Relaxed surfaces of CoB (Cmcm)

Miller indices refer to the conventional cell with roughly a = 2.8 Å, b = 7.2 Å, c = 3.0 Å. A slab's termination, or an adsorbate's site, needn't be the most stable one. Unless it was free, the lattice is the bulk crystal's, which may come from another functional.

A (111) slab (20 B and 20 Co atoms), relaxed in RPBE:
40
Lattice="4.9471 0 0 0.4941 6.3916 0 0 0 22.785" pbc="T T F"
B 1.278 0.971 7.109
B 3.998 4.167 7.109
Co 2.949 2.287 7.282
Co 0.722 5.483 7.282
B 4.486 0.973 7.583
Co 0.524 2.849 7.629
B 2.26 4.169 7.583
Co 3.245 6.045 7.629
B 2.114 2.855 9.004
B 4.834 6.051 9.004
Co 1.104 0.931 9.183
Co 3.825 4.127 9.183
Co 3.659 1.533 9.611
Co 1.432 4.729 9.611
B 0.408 2.831 9.726
B 3.128 6.027 9.726
B 0.232 1.526 11.047
B 2.953 4.722 11.047
Co 1.943 2.815 11.152
Co 4.663 6.011 11.152
Co 1.76 0.219 11.633
Co 4.48 3.414 11.633
B 3.47 1.508 11.738
B 1.243 4.704 11.738
B 3.295 0.203 13.059
B 1.068 3.398 13.059
Co 4.991 1.501 13.174
Co 2.764 4.697 13.174
Co 2.598 2.103 13.602
Co 5.319 5.299 13.602
B 1.589 0.179 13.781
B 4.309 3.375 13.781
Co 3.178 0.184 15.156
B 4.163 2.061 15.202
Co 0.951 3.38 15.156
B 1.937 5.256 15.202
Co 0.754 0.747 15.503
Co 3.474 3.942 15.503
B 2.425 2.063 15.676
B 5.146 5.258 15.676

A (111) slab with N added as an adsorbate (40 B, 40 Co and 1 N atoms), relaxed in RPBE with the first 40 atoms held:
81
Lattice="-4.453 6.3916 0 -5.4412 -6.3916 0 0 0 22.785" pbc="T T F"
B -6.39 -2.224 5.859
B -8.617 0.971 5.859
B -3.67 0.971 5.859
B -5.896 4.167 5.859
Co -4.719 -0.908 6.032
Co -6.946 2.287 6.032
Co -1.999 2.287 6.032
Co -4.225 5.483 6.032
B -5.902 -5.418 6.333
B -8.128 -2.222 6.333
B -3.181 -2.222 6.333
B -5.408 0.973 6.333
Co -4.917 -3.542 6.379
Co -7.143 -0.346 6.379
Co -2.196 -0.346 6.379
Co -4.423 2.849 6.379
B -3.328 -3.537 7.754
B -5.554 -0.341 7.754
B -0.607 -0.341 7.754
B -2.833 2.855 7.754
Co -6.564 -2.265 7.933
Co -8.79 0.931 7.933
Co -3.843 0.931 7.933
Co -6.069 4.127 7.933
Co -4.009 -1.663 8.361
Co -6.236 1.533 8.361
Co -1.288 1.533 8.361
Co -3.515 4.729 8.361
B -5.034 -3.56 8.476
B -7.26 -0.364 8.476
B -2.313 -0.364 8.476
B -4.539 2.831 8.476
B -5.209 -4.865 9.797
B -7.435 -1.67 9.797
B -2.488 -1.67 9.797
B -4.715 1.526 9.797
Co -3.498 -3.576 9.902
Co -5.725 -0.381 9.902
Co -0.778 -0.381 9.902
Co -3.004 2.815 9.902
Co -5.907 -2.971 10.388
Co -8.132 0.215 10.386
Co -3.181 0.222 10.384
Co -5.417 3.415 10.375
B -4.199 -1.685 10.495
B -6.424 1.504 10.49
B -1.471 1.513 10.486
B -3.701 4.703 10.486
B -4.371 -2.992 11.816
B -6.592 0.187 11.822
B -1.648 0.21 11.798
B -3.88 3.39 11.796
Co -5.387 -4.882 11.927
Co -7.616 -1.685 11.941
Co -2.672 -1.701 11.922
Co -4.895 1.497 11.906
Co -5.068 -1.096 12.347
Co -2.337 2.12 12.348
Co -4.59 5.281 12.32
Co -7.296 2.062 12.355
B -6.072 -2.997 12.542
B -3.361 0.186 12.52
B -5.593 3.364 12.522
B -8.296 0.181 12.552
B -6.23 -4.338 13.923
Co -4.491 -3.033 13.892
B -8.547 -1.131 13.873
B -3.464 -1.111 13.896
Co -1.763 0.189 13.892
B -5.746 2.068 13.936
Co -4.023 3.383 13.894
Co -6.72 0.175 14.027
Co -4.157 0.81 14.241
Co -7.008 -2.492 14.289
Co -9.162 0.751 14.258
Co -6.427 3.94 14.258
B -7.484 2.06 14.448
B -2.54 2.057 14.428
B -4.78 5.257 14.433
B -5.003 -1.062 14.641
N -6.209 -1.199 15.331

A (111) slab with N added as an adsorbate (40 B, 40 Co and 1 N atoms), relaxed in RPBE with the first 40 atoms held:
81
Lattice="-4.453 6.3916 0 -5.4412 -6.3916 0 0 0 22.785" pbc="T T F"
B -6.39 -2.224 5.859
B -8.617 0.971 5.859
B -3.67 0.971 5.859
B -5.896 4.167 5.859
Co -4.719 -0.908 6.032
Co -6.946 2.287 6.032
Co -1.999 2.287 6.032
Co -4.225 5.483 6.032
B -5.902 -5.418 6.333
B -8.128 -2.222 6.333
B -3.181 -2.222 6.333
B -5.408 0.973 6.333
Co -4.917 -3.542 6.379
Co -7.143 -0.346 6.379
Co -2.196 -0.346 6.379
Co -4.423 2.849 6.379
B -3.328 -3.537 7.754
B -5.554 -0.341 7.754
B -0.607 -0.341 7.754
B -2.833 2.855 7.754
Co -6.564 -2.265 7.933
Co -8.79 0.931 7.933
Co -3.843 0.931 7.933
Co -6.069 4.127 7.933
Co -4.009 -1.663 8.361
Co -6.236 1.533 8.361
Co -1.288 1.533 8.361
Co -3.515 4.729 8.361
B -5.034 -3.56 8.476
B -7.26 -0.364 8.476
B -2.313 -0.364 8.476
B -4.539 2.831 8.476
B -5.209 -4.865 9.797
B -7.435 -1.67 9.797
B -2.488 -1.67 9.797
B -4.715 1.526 9.797
Co -3.498 -3.576 9.902
Co -5.725 -0.381 9.902
Co -0.778 -0.381 9.902
Co -3.004 2.815 9.902
Co -5.901 -2.974 10.388
Co -8.133 0.219 10.382
Co -3.184 0.223 10.382
Co -5.411 3.415 10.379
B -4.202 -1.682 10.51
B -6.43 1.504 10.482
B -1.479 1.501 10.492
B -3.707 4.701 10.483
B -4.358 -2.969 11.843
B -6.593 0.191 11.809
B -1.667 0.179 11.827
B -3.874 3.385 11.797
Co -5.401 -4.91 11.911
Co -7.63 -1.708 11.909
Co -2.674 -1.69 11.909
Co -4.905 1.472 11.906
Co -7.287 2.113 12.339
Co -2.36 2.07 12.346
Co -4.587 5.284 12.342
Co -5.086 -1.096 12.391
B -6.07 -3.03 12.513
B -8.31 0.174 12.514
B -5.585 3.368 12.508
B -3.387 0.144 12.552
B -6.196 -4.336 13.946
Co -4.499 -3.085 13.894
B -8.441 -1.138 13.936
Co -6.735 0.192 13.881
Co -1.744 0.187 13.928
B -5.726 2.077 13.902
Co -3.975 3.389 13.885
Co -6.914 -2.453 14.215
Co -9.132 0.728 14.246
Co -4.131 0.851 14.272
Co -6.348 3.951 14.292
B -7.459 2.051 14.412
B -2.486 2.097 14.424
B -4.711 5.26 14.432
B -5.33 -1.205 14.613
B -3.191 -1.091 14.824
N -4.341 -0.672 15.511

A (111) slab with O added as an adsorbate (40 B, 40 Co and 1 O atoms), relaxed in RPBE with the first 40 atoms held:
81
Lattice="-4.453 6.3916 0 -5.4412 -6.3916 0 0 0 22.785" pbc="T T F"
B -6.39 -2.224 5.859
B -8.617 0.971 5.859
B -3.67 0.971 5.859
B -5.896 4.167 5.859
Co -4.719 -0.908 6.032
Co -6.946 2.287 6.032
Co -1.999 2.287 6.032
Co -4.225 5.483 6.032
B -5.902 -5.418 6.333
B -8.128 -2.222 6.333
B -3.181 -2.222 6.333
B -5.408 0.973 6.333
Co -4.917 -3.542 6.379
Co -7.143 -0.346 6.379
Co -2.196 -0.346 6.379
Co -4.423 2.849 6.379
B -3.328 -3.537 7.754
B -5.554 -0.341 7.754
B -0.607 -0.341 7.754
B -2.833 2.855 7.754
Co -6.564 -2.265 7.933
Co -8.79 0.931 7.933
Co -3.843 0.931 7.933
Co -6.069 4.127 7.933
Co -4.009 -1.663 8.361
Co -6.236 1.533 8.361
Co -1.288 1.533 8.361
Co -3.515 4.729 8.361
B -5.034 -3.56 8.476
B -7.26 -0.364 8.476
B -2.313 -0.364 8.476
B -4.539 2.831 8.476
B -5.209 -4.865 9.797
B -7.435 -1.67 9.797
B -2.488 -1.67 9.797
B -4.715 1.526 9.797
Co -3.498 -3.576 9.902
Co -5.725 -0.381 9.902
Co -0.778 -0.381 9.902
Co -3.004 2.815 9.902
Co -5.91 -2.975 10.374
Co -8.127 0.222 10.382
Co -3.186 0.216 10.386
Co -5.412 3.422 10.389
B -4.198 -1.688 10.484
B -6.42 1.513 10.489
B -1.477 1.503 10.486
B -3.707 4.706 10.493
B -4.375 -2.996 11.797
B -6.598 0.212 11.802
B -1.644 0.187 11.818
B -3.876 3.401 11.816
Co -5.386 -4.894 11.897
Co -7.626 -1.704 11.916
Co -2.675 -1.689 11.933
Co -4.891 1.507 11.926
Co -5.085 -1.105 12.329
Co -2.342 2.067 12.35
Co -7.275 2.133 12.363
Co -4.578 5.299 12.374
B -6.085 -3.021 12.517
B -8.305 0.177 12.514
B -3.352 0.18 12.55
B -5.575 3.392 12.54
B -6.233 -4.309 13.927
Co -4.517 -3.01 13.899
B -8.424 -1.122 13.922
B -3.586 -1.143 13.875
Co -6.714 0.188 13.898
B -5.728 2.039 13.931
Co -3.996 3.355 13.893
Co -1.774 0.224 13.981
Co -9.112 0.793 14.213
Co -6.924 -2.448 14.254
Co -4.213 0.742 14.265
Co -6.505 3.873 14.282
B -5.269 -1.136 14.432
B -7.487 2.059 14.435
B -2.534 2.073 14.444
B -4.575 5.303 14.617
O -1.218 -1.112 15.426

A (111) slab with O added as an adsorbate (40 B, 40 Co and 1 O atoms), relaxed in RPBE with the first 40 atoms held:
81
Lattice="-4.453 6.3916 0 -5.4412 -6.3916 0 0 0 22.785" pbc="T T F"
B -6.39 -2.224 5.859
B -8.617 0.971 5.859
B -3.67 0.971 5.859
B -5.896 4.167 5.859
Co -4.719 -0.908 6.032
Co -6.946 2.287 6.032
Co -1.999 2.287 6.032
Co -4.225 5.483 6.032
B -5.902 -5.418 6.333
B -8.128 -2.222 6.333
B -3.181 -2.222 6.333
B -5.408 0.973 6.333
Co -4.917 -3.542 6.379
Co -7.143 -0.346 6.379
Co -2.196 -0.346 6.379
Co -4.423 2.849 6.379
B -3.328 -3.537 7.754
B -5.554 -0.341 7.754
B -0.607 -0.341 7.754
B -2.833 2.855 7.754
Co -6.564 -2.265 7.933
Co -8.79 0.931 7.933
Co -3.843 0.931 7.933
Co -6.069 4.127 7.933
Co -4.009 -1.663 8.361
Co -6.236 1.533 8.361
Co -1.288 1.533 8.361
Co -3.515 4.729 8.361
B -5.034 -3.56 8.476
B -7.26 -0.364 8.476
B -2.313 -0.364 8.476
B -4.539 2.831 8.476
B -5.209 -4.865 9.797
B -7.435 -1.67 9.797
B -2.488 -1.67 9.797
B -4.715 1.526 9.797
Co -3.498 -3.576 9.902
Co -5.725 -0.381 9.902
Co -0.778 -0.381 9.902
Co -3.004 2.815 9.902
Co -5.9 -2.969 10.385
Co -8.132 0.221 10.383
Co -3.186 0.221 10.386
Co -5.411 3.415 10.377
B -4.2 -1.681 10.502
B -6.425 1.504 10.484
B -1.48 1.505 10.491
B -3.705 4.705 10.48
B -4.37 -2.977 11.819
B -6.585 0.19 11.815
B -1.667 0.193 11.818
B -3.875 3.395 11.797
Co -5.401 -4.9 11.913
Co -7.619 -1.701 11.907
Co -2.673 -1.696 11.903
Co -4.901 1.481 11.908
Co -7.289 2.101 12.333
Co -2.358 2.094 12.345
Co -4.575 5.298 12.334
Co -5.045 -1.081 12.448
B -6.082 -3.024 12.513
B -8.309 0.177 12.519
B -5.584 3.372 12.506
B -3.376 0.155 12.577
B -6.214 -4.335 13.946
Co -4.501 -3.08 13.87
B -8.46 -1.132 13.944
Co -6.74 0.184 13.886
Co -1.747 0.19 13.893
B -5.737 2.077 13.907
Co -3.99 3.407 13.881
Co -6.931 -2.459 14.235
B -3.456 -1.141 14.238
Co -6.399 3.938 14.24
Co -9.143 0.736 14.255
Co -4.134 0.912 14.283
B -7.474 2.047 14.406
B -2.5 2.106 14.435
B -4.747 5.261 14.421
B -5.358 -1.231 14.599
O -4.298 -0.731 15.428
